Relaxed surfaces of Sr4Na3Al5 (P63/mmc)

Miller indices refer to the conventional cell with roughly a = 6.1 Å, c = 21.3 Å. A slab's termination, or an adsorbate's site, needn't be the most stable one. Unless it was free, the lattice is the bulk crystal's, which may come from another functional.

A (0001) slab (20 Al, 12 Na and 16 Sr atoms), relaxed in r2SCAN+rVV10:
48
Lattice="6.0442 0 0 0 10.4689 0 0 0 36.9935" pbc="T T F"
Na 3.15 1.888 7.503
Na 0.128 4.301 7.947
Na 3.151 8.348 7.972
Sr 0.129 0.067 9.982
Sr 3.151 5.184 10.152
Al 0.129 3.491 11.038
Al 3.151 8.722 11.04
Sr 3.151 1.733 11.346
Sr 0.129 6.999 11.253
Al 0.129 1.667 13.098
Al 1.691 4.396 13.111
Al 4.61 4.396 13.111
Al 3.151 6.906 13.098
Al 1.567 9.647 13.086
Al 4.736 9.648 13.085
Sr 0.129 6.987 14.81
Sr 3.15 1.745 14.851
Al 0.128 3.489 15.221
Al 3.151 8.723 15.194
Sr 3.148 5.242 16.094
Sr 0.127 10.465 16.098
Na 3.145 0.003 18.519
Na 1.637 2.62 18.493
Na 4.659 2.614 18.5
Na 0.123 5.232 18.475
Na 1.622 7.851 18.511
Na 4.644 7.853 18.482
Sr 3.15 5.238 20.895
Sr 0.126 10.461 20.9
Al 3.15 1.745 21.773
Al 0.129 6.98 21.8
Sr 0.128 3.49 22.142
Sr 3.151 8.717 22.183
Al 1.588 0.839 23.883
Al 4.713 0.839 23.883
Al 3.151 3.568 23.895
Al 1.714 6.055 23.909
Al 4.589 6.056 23.908
Al 0.129 8.798 23.896
Sr 0.129 3.501 25.648
Sr 3.151 8.704 25.741
Al 3.151 1.743 25.956
Al 0.129 6.981 25.954
Sr 0.129 0.05 26.842
Sr 3.151 5.167 27.012
Na 3.15 0.934 29.046
Na 0.128 7.355 29.022
Na 0.128 3.346 29.49

A (10-11) slab (30 Al, 18 Na and 24 Sr atoms), relaxed in r2SCAN+rVV10 with the first 33 atoms held:
72
Lattice="6.0442 0 0 3.0221 22.2189 0 0 0 30.2836" pbc="T T F"
Sr 3.022 11.989 11.965
Sr 6.044 5.677 12.231
Al 6.044 13.676 12.409
Sr 3.022 0.674 12.813
Na 3.022 8.027 12.8
Sr 3.022 15.379 12.787
Na 4.533 19.136 12.8
Na 7.555 19.136 12.8
Al 6.044 2.377 13.191
Sr 6.044 10.376 13.37
Sr 3.022 4.064 13.635
Al 3.022 22.1 14.416
Sr 6.044 16.17 14.774
Al 4.563 13.071 14.903
Al 7.526 13.071 14.903
Na 1.511 7.41 15.344
Na 4.533 7.41 15.344
Al 3.022 10.785 15.264
Na 3.022 18.519 15.344
Al 6.044 4.035 15.423
Al 1.541 1.748 15.784
Al 4.504 1.748 15.784
Sr 6.044 20.869 15.913
Al 3.022 14.939 16.271
Sr 6.044 10.756 17.052
Sr 3.022 4.444 17.318
Al 3.022 12.443 17.496
Na 6.044 6.793 17.887
Sr 6.044 14.146 17.874
Na 4.533 17.903 17.887
Na 7.555 17.903 17.887
Sr 3.022 21.66 17.9
Al 3.022 1.144 18.278
Na 6.043 9.45 6.75
Na 6.042 21.754 6.78
Na 3.022 19.843 6.894
Sr 6.044 15.706 7.552
Sr 6.042 1.828 7.705
Sr 3.021 12.081 8.115
Al 3.02 3.522 8.344
Sr 6.043 5.388 8.527
Na 3.021 7.986 9.018
Al 3.022 1.051 9.52
Na 6.043 19.786 9.52
Sr 3.022 17.332 9.701
Na 6.046 9.102 10.032
Al 6.044 12.167 10.114
Al 4.459 14.333 10.06
Al 7.628 14.333 10.06
Al 3.022 5.181 10.522
Al 1.418 2.953 10.673
Al 4.625 2.953 10.673
Sr 3.022 21.977 10.744
Al 6.044 16.252 11.191
Sr 3.022 9.043 18.611
Sr 6.044 2.958 18.722
Al 6.044 20.807 19.456
Al 4.459 11.86 19.875
Al 7.629 11.86 19.875
Al 6.044 9.684 20.143
Sr 3.022 14.875 20.211
Al 3.021 2.695 20.501
Al 1.481 0.505 20.64
Al 4.562 0.506 20.64
Na 3.015 5.713 20.985
Al 6.045 13.735 21.091
Na 6.045 17.023 21.104
Sr 3.022 19.772 21.182
Na 6.038 7.081 21.687
Al 6.041 11.397 22.197
Sr 3.019 10.097 22.349
Sr 6.045 2.877 22.409

A (11-24) slab (40 Al, 24 Na and 32 Sr atoms), relaxed in r2SCAN+rVV10 with the first 32 atoms held:
96
Lattice="10.4689 0 0 0 24.7469 0 0 0 25.9481" pbc="T T F"
Al 8.724 7.838 11.078
Al 1.745 20.211 11.078
Sr 1.745 8.181 11.27
Sr 8.724 20.554 11.27
Na 5.234 3.516 12.122
Al 6.945 9.703 12.122
Na 5.234 15.889 12.122
Al 3.524 22.076 12.122
Sr 1.745 11.225 12.974
Sr 8.724 23.598 12.974
Al 8.724 11.568 13.166
Al 1.745 23.941 13.166
Sr 0 5.626 13.303
Sr 0 17.999 13.303
Na 2.617 2.778 13.44
Na 7.852 2.778 13.44
Al 4.379 8.979 13.415
Na 2.617 15.151 13.44
Na 7.852 15.151 13.44
Al 6.09 21.352 13.415
Al 9.614 8.95 13.466
Al 0.855 21.324 13.466
Sr 5.234 12.304 13.578
Sr 5.234 24.677 13.578
Al 3.49 6.361 13.715
Al 6.979 18.735 13.715
Sr 6.979 6.704 13.907
Sr 3.49 19.078 13.907
Na 0 2.04 14.759
Al 1.711 8.226 14.759
Na 0 14.413 14.759
Al 8.758 20.6 14.759
Na 2.985 18.266 6.939
Na 7.336 6.129 6.999
Na 10.452 3.75 7.077
Na 9.857 16.883 7.161
Na 6.735 18.978 7.191
Na 3.588 6.458 7.295
Sr 1.581 13.548 7.296
Sr 0.105 8.568 8.01
Sr 10.317 21.008 7.965
Al 2.06 1.677 8.066
Al 8.751 14.126 8.104
Sr 5.405 15.054 8.061
Sr 5.42 2.644 8.211
Al 4.22 11.881 8.433
Sr 3.569 22.125 8.432
Al 0.81 24.143 8.43
Sr 6.874 9.757 8.453
Al 9.659 11.702 8.49
Al 3.438 9.322 8.635
Al 6.22 24.172 8.56
Al 7.004 21.682 8.7
Al 8.758 23.564 9.534
Al 1.709 11.146 9.602
Na 2.247 4.372 9.965
Na 8.505 4.937 10.028
Na 1.983 17.156 10.006
Na 8.202 16.763 10.132
Sr 3.507 0.285 10.499
Sr 6.984 12.675 10.468
Sr 5.277 7.056 10.628
Sr 5.182 19.412 10.597
Sr 10.304 1.544 10.726
Al 3.43 13.054 10.726
Al 7.012 0.628 10.784
Al 0.882 22.81 10.821
Al 4.414 10.429 10.897
Al 9.575 10.401 10.854
Sr 0.077 13.855 10.94
Al 6.028 22.754 10.975
Al 3.514 9.944 15.721
Sr 6.921 9.872 15.745
Al 6.971 22.393 15.677
Sr 3.591 22.228 15.789
Al 9.564 7.626 15.877
Al 0.801 20.017 16.027
Al 8.79 4.962 16.134
Al 4.53 7.452 16.066
Al 1.695 17.356 16.128
Al 6.026 19.797 16.108
Sr 5.434 4.155 16.192
Sr 10.394 23.29 16.172
Sr 4.981 16.521 16.264
Sr 0.244 10.697 16.418
Sr 8.797 17.628 16.52
Na 2.833 1.328 16.835
Sr 1.666 5.688 16.833
Na 7.694 13.594 16.756
Na 6.912 0.393 16.997
Al 7.193 6.845 17.024
Na 3.763 12.732 17.004
Al 3.27 19.223 17.071
Na 9.611 2.563 17.989
Na 1.025 14.912 17.952
Sr 8.232 20.972 18.229

A (10-11) slab (30 Al, 18 Na and 24 Sr atoms), relaxed in r2SCAN+rVV10 with the first 35 atoms held:
72
Lattice="6.0442 0 0 3.0221 22.2189 0 0 0 30.6484" pbc="T T F"
Sr 6.044 13.222 11.939
Sr 3.022 6.91 12.205
Al 3.022 14.909 12.383
Sr 6.044 1.907 12.787
Na 6.044 9.26 12.774
Sr 6.044 16.612 12.761
Na 4.533 20.369 12.774
Na 7.555 20.369 12.774
Al 3.022 3.61 13.165
Sr 3.022 11.609 13.344
Sr 6.044 5.297 13.609
Al 3.022 1.114 14.39
Sr 3.022 17.403 14.748
Al 4.504 14.305 14.877
Al 7.585 14.305 14.877
Al 6.044 12.018 15.238
Na 1.511 8.643 15.318
Na 4.533 8.643 15.318
Na 6.044 19.753 15.318
Al 3.022 5.268 15.397
Al 1.482 2.982 15.758
Al 4.563 2.982 15.758
Sr 3.022 22.102 15.887
Al 6.044 16.172 16.245
Sr 3.022 11.989 17.026
Sr 6.044 5.677 17.292
Al 6.044 13.676 17.47
Sr 3.022 15.379 17.848
Sr 3.022 0.674 17.874
Na 3.022 8.027 17.861
Na 4.533 19.136 17.861
Na 7.555 19.136 17.861
Al 6.044 2.377 18.252
Sr 6.044 10.376 18.431
Sr 3.022 4.064 18.696
Sr 3.024 2.901 7.772
Al 6.051 4.703 8.282
Sr 6.045 13.236 8.258
Sr 3.027 6.53 8.48
Na 6.065 9.185 9.365
Na 3.023 21.346 9.386
Al 6.044 2.265 9.497
Sr 6.044 18.57 9.487
Na 3.042 10.421 9.743
Al 4.557 15.613 10.001
Al 7.532 15.613 10.001
Al 3.024 13.421 10.133
Al 6.045 6.331 10.479
Al 1.612 4.149 10.658
Al 4.434 4.15 10.66
Sr 3.023 1.003 10.879
Al 3.022 17.496 11.228
Al 3.023 22.03 19.4
Sr 6.045 16.262 19.899
Al 4.623 13.071 19.971
Al 7.466 13.072 19.97
Al 3.023 10.837 20.119
Al 6.042 3.947 20.485
Al 1.497 1.736 20.611
Al 4.546 1.735 20.614
Na 6.041 6.991 20.596
Al 3.022 14.96 21.134
Na 3.023 18.28 21.146
Sr 6.047 21.043 21.153
Na 3.038 8.08 21.661
Sr 6.049 10.634 22.103
Al 3.023 12.491 22.303
Sr 3.022 4.082 22.452
Sr 6.046 14.121 22.918
Na 6.059 17.962 23.601
Na 6.063 6.77 23.903
Na 3.03 16.115 24.038

A (20-23) slab (50 Al, 30 Na and 40 Sr atoms), relaxed in r2SCAN+rVV10 with the first 45 atoms held:
120
Lattice="6.0442 0 0 3.0221 45.9534 0 0 0 27.5094" pbc="T T F"
Sr 3.022 23.131 11.818
Sr 6.044 28.168 11.793
Al 6.044 38.715 11.915
Sr 3.022 34.471 12.228
Sr 3.022 44.648 12.216
Al 3.022 4.101 12.325
Al 1.482 1.788 12.43
Al 4.563 1.788 12.43
Al 6.044 24.782 12.382
Na 1.511 7.464 12.619
Na 4.533 7.464 12.619
Na 3.022 30.44 12.619
Al 1.541 13.139 12.808
Al 4.504 13.139 12.808
Al 6.044 10.826 12.914
Al 6.044 36.098 12.856
Sr 3.022 16.233 13.023
Sr 3.022 26.41 13.01
Al 6.044 22.166 13.324
Sr 6.044 32.713 13.445
Sr 3.022 37.749 13.42
Na 6.044 18.505 13.849
Na 4.533 41.482 13.849
Na 7.555 41.482 13.849
Sr 6.044 4.297 14.253
Sr 6.044 45.214 14.278
Al 6.044 14.844 14.375
Sr 3.022 10.6 14.688
Sr 3.022 20.777 14.675
Al 6.044 0.911 14.842
Al 6.044 26.183 14.785
Al 4.504 23.871 14.89
Al 7.585 23.871 14.89
Na 3.022 6.569 15.079
Na 4.533 29.546 15.079
Na 7.555 29.546 15.079
Al 6.044 12.227 15.316
Al 4.563 35.222 15.268
Al 7.526 35.222 15.268
Al 3.022 32.909 15.373
Sr 3.022 2.539 15.47
Sr 6.044 38.315 15.483
Al 3.022 44.248 15.783
Sr 6.044 8.841 15.905
Sr 3.022 13.878 15.88
Na 6.043 12.964 6.309
Na 6.05 31.561 6.443
Na 3.021 9.702 7.377
Na 3.021 21.086 7.844
Sr 6.042 17.895 7.871
Sr 6.045 27.273 7.861
Na 3.021 42.766 7.997
Al 3.024 12.704 8.103
Na 6.044 44.686 8.121
Sr 6.045 38.952 8.216
Al 1.524 14.909 8.272
Al 4.521 14.909 8.273
Sr 3.022 34.542 8.416
Al 3.022 37.773 8.358
Al 3.022 24.494 8.505
Na 3.03 30.355 8.458
Sr 3.022 5.865 9.122
Sr 6.043 22.852 9.192
Sr 6.043 0.974 9.31
Na 6.045 8.345 9.394
Al 3.021 16.723 9.574
Al 3.023 27.595 9.725
Sr 6.045 12.303 9.759
Na 6.051 31.707 9.85
Al 3.021 2.603 10.073
Al 4.662 25.599 10.246
Al 7.427 25.6 10.246
Al 4.528 36.959 10.446
Al 7.562 36.96 10.446
Al 3.022 14.022 10.504
Al 6.046 34.714 10.537
Sr 3.023 40.093 10.62
Sr 6.045 4.277 10.71
Na 6.045 42.619 10.717
Al 3.022 0.031 11.01
Sr 3.022 10.559 11.007
Na 1.532 19.545 10.985
Na 4.487 19.532 10.977
Sr 6.044 15.767 11.066
Na 1.544 17.492 16.736
Na 4.498 17.492 16.736
Sr 6.044 21.294 16.66
Sr 3.022 26.456 16.704
Al 3.022 36.981 16.689
Sr 6.044 32.724 16.985
Na 3.022 40.323 16.983
Al 3.022 22.977 17.122
Sr 6.044 42.833 17.064
Al 6.043 2.228 17.192
Al 1.545 0.004 17.253
Al 4.499 0.003 17.253
Al 1.378 11.454 17.441
Al 4.666 11.453 17.441
Al 3.024 34.412 17.627
Na 6.047 5.184 17.944
Al 3.022 9.524 18.112
Al 3.021 20.335 18.108
Sr 6.043 24.752 18.069
Na 6.044 28.711 18.218
Sr 6.045 36.036 18.391
Sr 6.043 14.2 18.503
Sr 3.022 31.189 18.583
Na 3.026 6.608 18.748
Sr 3.024 2.348 19.248
Al 3.022 12.487 19.237
Al 1.6 22.2 19.443
Al 4.442 22.2 19.442
Al 3.021 24.417 19.438
Al 6.045 45.106 19.361
Sr 3.022 43.962 19.469
Na 3.023 38.283 19.58
Na 6.045 40.219 19.725
Sr 6.044 19.214 19.817
Sr 6.044 9.958 19.886
Na 3.02 15.977 19.861

A (10-10) slab (20 Al, 12 Na and 16 Sr atoms), relaxed in r2SCAN+rVV10:
48
Lattice="6.0442 0 0 0 21.5935 0 0 0 25.8689" pbc="T T F"
Na 3.022 10.836 6.728
Sr 0 13.671 7.491
Sr 0 18.606 7.539
Al 1.573 16.152 8.956
Al 4.471 16.152 8.956
Sr 3.022 3.619 9.323
Sr 3.022 7.284 9.318
Al 0 5.434 9.561
Al 3.022 13.981 9.606
Al 3.022 18.343 9.581
Na 1.538 21.518 9.807
Na 4.506 21.518 9.807
Na 1.522 10.858 9.904
Na 4.522 10.858 9.904
Al 0 3.251 11.237
Al 0 7.616 11.262
Sr 0 14.379 11.3
Sr 0 18.018 11.269
Al 3.022 16.197 11.385
Al 1.569 5.427 11.949
Al 4.476 5.427 11.949
Sr 3.022 2.321 12.809
Na 0 0.023 12.881
Sr 3.022 8.497 12.866
Na 0 10.82 12.988
Sr 3.022 19.294 13.003
Sr 3.022 13.118 13.06
Al 1.569 16.223 13.92
Al 4.476 16.223 13.92
Al 3.022 5.401 14.483
Sr 0 3.583 14.568
Sr 0 7.221 14.6
Al 0 14.048 14.631
Al 0 18.413 14.607
Na 1.522 0.062 15.965
Na 4.522 0.062 15.965
Na 1.538 10.721 16.062
Na 4.506 10.721 16.062
Al 3.022 3.185 16.263
Al 3.022 7.547 16.287
Al 0 16.231 16.308
Sr 3.022 14.416 16.546
Sr 3.022 18.081 16.551
Al 1.573 5.356 16.913
Al 4.471 5.356 16.913
Sr 0 7.809 18.33
Sr 0 2.874 18.378
Na 3.022 0.039 19.141

A (11-20) slab (40 Al, 24 Na and 32 Sr atoms), relaxed in r2SCAN+rVV10:
96
Lattice="10.4689 0 0 0 21.5935 0 0 0 27.5475" pbc="T T F"
Na 2.046 10.655 6.889
Na 8.423 10.939 6.889
Na 5.234 0 8.079
Al 6.324 5.436 8.189
Al 4.145 16.158 8.189
Na 5.234 10.797 8.504
Sr 10.368 2.636 8.974
Sr 0.101 18.957 8.974
Sr 10.389 8.196 9.06
Sr 0.08 13.398 9.06
Sr 3.708 3.632 9.188
Sr 3.71 7.25 9.174
Sr 6.759 14.344 9.174
Sr 6.761 17.961 9.188
Al 7.082 3.261 9.516
Al 7.082 7.625 9.522
Al 3.387 13.969 9.522
Al 3.387 18.332 9.516
Al 8.647 5.433 9.635
Al 1.822 16.161 9.635
Na 7.723 0.081 10.131
Na 2.746 21.513 10.131
Na 2.677 10.833 10.396
Na 7.792 10.761 10.396
Al 0.958 5.41 10.618
Al 9.511 16.183 10.618
Al 6.172 5.43 10.995
Al 4.297 16.164 10.995
Na 0 0 11.863
Na 0 10.797 12.126
Sr 5.31 2.314 12.218
Al 1.812 3.277 12.167
Al 3.631 5.414 12.234
Al 1.815 7.551 12.186
Al 8.654 14.042 12.186
Al 6.838 16.179 12.234
Al 8.657 18.316 12.167
Sr 5.159 19.279 12.218
Sr 5.303 8.495 12.296
Sr 5.166 13.099 12.296
Sr 8.826 3.595 12.378
Sr 8.825 7.225 12.416
Sr 1.644 14.369 12.416
Sr 1.643 17.999 12.378
Na 2.58 0.036 13.654
Na 7.889 21.558 13.654
Al 0.903 5.399 13.751
Al 6.138 5.397 13.797
Al 4.331 16.196 13.797
Al 9.565 16.194 13.751
Na 2.654 10.833 13.894
Na 7.815 10.761 13.894
Sr 3.59 3.572 15.131
Sr 6.879 18.021 15.131
Sr 3.592 7.202 15.17
Sr 6.877 14.391 15.17
Sr 0.069 2.302 15.252
Al 8.866 5.382 15.313
Sr 0.075 8.483 15.329
Sr 10.394 13.111 15.329
Al 1.603 16.211 15.313
Sr 10.4 19.291 15.252
Na 5.234 0 15.422
Al 7.05 3.245 15.361
Al 7.047 7.52 15.381
Al 3.422 14.074 15.381
Al 3.419 18.348 15.361
Na 5.234 10.797 15.684
Al 0.938 5.367 16.553
Al 9.531 16.226 16.553
Al 6.192 5.387 16.929
Al 4.277 16.207 16.929
Na 2.557 0.036 17.152
Na 7.912 21.557 17.152
Na 2.489 10.716 17.417
Na 7.98 10.877 17.417
Al 3.412 5.364 17.913
Al 7.056 16.229 17.913
Al 1.848 3.172 18.025
Al 1.847 7.536 18.032
Al 8.622 14.058 18.032
Al 8.621 18.422 18.025
Sr 8.945 3.547 18.374
Sr 8.943 7.165 18.36
Sr 1.526 14.429 18.36
Sr 1.524 18.047 18.374
Sr 5.155 2.601 18.487
Sr 5.314 18.992 18.487
Sr 5.134 8.16 18.574
Sr 5.335 13.433 18.574
Na 0 0 19.044
Al 1.09 5.361 19.359
Al 9.379 16.232 19.359
Na 0 10.797 19.469
Na 7.281 0.142 20.659
Na 3.188 21.452 20.659

A (11-22) slab (40 Al, 24 Na and 32 Sr atoms), relaxed in r2SCAN+rVV10 with the first 38 atoms held:
96
Lattice="10.4689 0 0 0 22.4235 0 0 0 27.041" pbc="T T F"
Al 1.745 0.696 11.489
Al 3.49 11.908 11.489
Sr 8.724 1.075 11.595
Sr 6.979 12.287 11.595
Al 3.524 2.755 12.065
Na 2.617 8.361 12.065
Na 7.852 8.361 12.065
Al 1.711 13.966 12.065
Na 2.617 19.572 12.065
Na 7.852 19.572 12.065
Sr 8.724 4.434 12.536
Sr 6.979 15.646 12.536
Al 1.745 4.813 12.642
Al 3.49 16.025 12.642
Sr 5.234 5.625 12.869
Sr 0 16.837 12.869
Al 0.855 2.339 13.549
Al 6.09 2.355 13.492
Na 0 7.953 13.521
Al 4.379 13.551 13.549
Al 9.614 13.567 13.492
Na 5.234 19.165 13.521
Sr 5.234 10.281 14.172
Sr 0 21.493 14.172
Al 8.724 11.094 14.399
Al 6.979 22.305 14.399
Sr 3.49 0.26 14.505
Sr 1.745 11.472 14.505
Al 8.758 1.94 14.976
Na 2.617 7.546 14.976
Na 7.852 7.546 14.976
Al 6.945 13.152 14.976
Na 2.617 18.758 14.976
Na 7.852 18.758 14.976
Sr 3.49 3.62 15.446
Sr 1.745 14.832 15.446
Al 6.979 3.998 15.552
Al 8.724 15.21 15.552
Na 7.09 4.385 6.985
Na 9.167 10.253 7.831
Na 6.422 21.371 7.782
Sr 10.169 0.852 8.046
Al 0.9 3.884 8.055
Sr 5.485 12.066 8.054
Al 4.247 15.084 8.07
Sr 3.491 1.849 8.647
Sr 1.691 13.058 8.649
Al 6.967 1.818 8.8
Na 2.613 9.333 8.781
Al 8.702 13.218 8.816
Na 2.548 20.556 8.826
Al 6.652 14.837 9.161
Al 8.96 3.585 9.291
Na 6.122 8.343 9.332
Na 9.528 19.48 9.33
Sr 3.479 5.339 9.631
Sr 10.209 6.591 9.648
Sr 1.704 16.548 9.621
Sr 5.435 17.787 9.689
Al 8.705 16.41 9.782
Al 6.981 5.376 9.918
Al 0.891 3.164 10.649
Al 4.302 14.373 10.66
Al 5.932 3.107 10.841
Al 9.809 14.3 10.895
Sr 10.461 11.051 11.236
Sr 5.234 22.268 11.231
Sr -0.001 4.85 15.81
Sr 5.226 16.068 15.805
Al 4.574 12.818 16.146
Al 0.698 1.588 16.2
Al 6.125 1.53 16.392
Al 9.536 12.745 16.381
Al 1.747 21.743 17.123
Al 3.47 10.709 17.259
Sr 0.201 9.332 17.352
Sr 6.939 10.571 17.42
Sr 4.974 20.528 17.393
Sr 8.714 21.779 17.41
Al 3.725 1.11 17.75
Na 4.294 7.638 17.711
Na 0.887 18.775 17.709
Al 1.417 12.281 17.88
Al 1.733 2.877 18.241
Na 7.783 6.562 18.215
Al 3.468 13.9 18.225
Na 7.847 17.785 18.26
Sr 8.725 2.846 18.394
Sr 6.925 14.06 18.392
Al 6.135 0.811 18.986
Sr 4.934 3.843 18.995
Al 9.481 12.035 18.971
Sr 0.251 15.053 18.987
Na 3.933 16.866 19.21
Na 1.188 5.748 19.259
Na 1.855 0.309 20.056

A (11-24) slab (40 Al, 24 Na and 32 Sr atoms), relaxed in r2SCAN+rVV10 with the first 28 atoms held:
96
Lattice="10.4689 0 0 0 24.7469 0 0 0 26.2231" pbc="T T F"
Al 3.524 0.282 11.793
Na 5.234 6.468 11.793
Al 6.945 12.655 11.793
Na 5.234 18.842 11.793
Sr 8.724 1.804 12.645
Sr 1.745 14.177 12.645
Al 1.745 2.147 12.837
Al 8.724 14.52 12.837
Sr 0 8.578 12.974
Sr 0 20.952 12.974
Na 2.617 5.73 13.112
Na 7.852 5.73 13.112
Al 4.379 11.932 13.086
Al 9.614 11.903 13.137
Na 2.617 18.104 13.112
Na 7.852 18.104 13.112
Al 0.855 24.276 13.137
Al 6.09 24.305 13.086
Sr 5.234 2.883 13.249
Sr 5.234 15.256 13.249
Al 3.49 9.314 13.386
Al 6.979 21.687 13.386
Sr 6.979 9.657 13.578
Sr 3.49 22.03 13.578
Na 0 4.992 14.43
Al 1.711 11.179 14.43
Na 0 17.366 14.43
Al 8.758 23.552 14.43
Na 2.992 21.332 6.549
Na 6.582 21.882 6.958
Sr 0.429 11.458 7.609
Sr 10.228 23.866 7.635
Al 9.717 14.434 8.144
Sr 3.477 0.116 8.247
Al 0.807 2.166 8.162
Sr 7.059 12.41 8.285
Al 6.977 24.589 8.427
Na 6.341 5.743 8.481
Al 3.551 12.146 8.462
Na 4.279 18.25 8.469
Al 8.785 1.689 9.174
Al 1.776 14.051 9.174
Na 8.818 8.143 9.448
Na 2.273 7.463 9.476
Na 8.179 19.77 9.64
Na 1.65 20.447 9.6
Sr 3.446 3.322 10.03
Sr 7.027 15.656 10.007
Sr 10.194 4.44 10.321
Sr 5.239 9.936 10.327
Sr 0.261 16.757 10.318
Sr 5.165 22.33 10.312
Al 6.956 3.369 10.389
Al 3.531 15.802 10.406
Al 0.853 0.995 10.55
Al 5.963 0.885 10.633
Al 4.497 13.287 10.645
Al 9.613 13.352 10.567
Al 8.696 10.812 10.806
Al 1.761 23.201 10.812
Sr 1.748 11.054 11.017
Sr 8.716 23.411 10.989
Sr 3.481 0.423 15.234
Sr 6.982 12.78 15.206
Al 6.996 0.633 15.411
Al 3.462 13.022 15.417
Al 9.731 10.547 15.578
Al 0.729 22.95 15.59
Al 4.379 10.482 15.656
Al 6.087 22.839 15.674
Al 8.765 8.032 15.817
Al 1.722 20.465 15.834
Sr 10.399 1.504 15.911
Sr 5.495 7.077 15.905
Sr 0.005 13.898 15.896
Sr 4.96 19.394 15.902
Sr 1.792 8.178 16.216
Sr 8.68 20.512 16.193
Na 6.885 3.387 16.623
Na 2.944 4.064 16.583
Na 7.508 16.372 16.747
Na 3.583 15.691 16.775
Al 7.01 9.783 17.049
Al 3.55 22.145 17.049
Na 1.106 18.091 17.742
Na 9.513 5.584 17.754
Al 8.785 11.688 17.761
Al 1.742 23.992 17.797
Sr 1.824 11.425 17.938
Sr 8.711 23.719 17.976
Al 4.482 9.4 18.08
Al 6.042 21.669 18.061
Sr 5.664 12.376 18.614
Sr 4.993 24.715 18.588
Na 1.348 1.953 19.266
Na 8.227 2.502 19.675
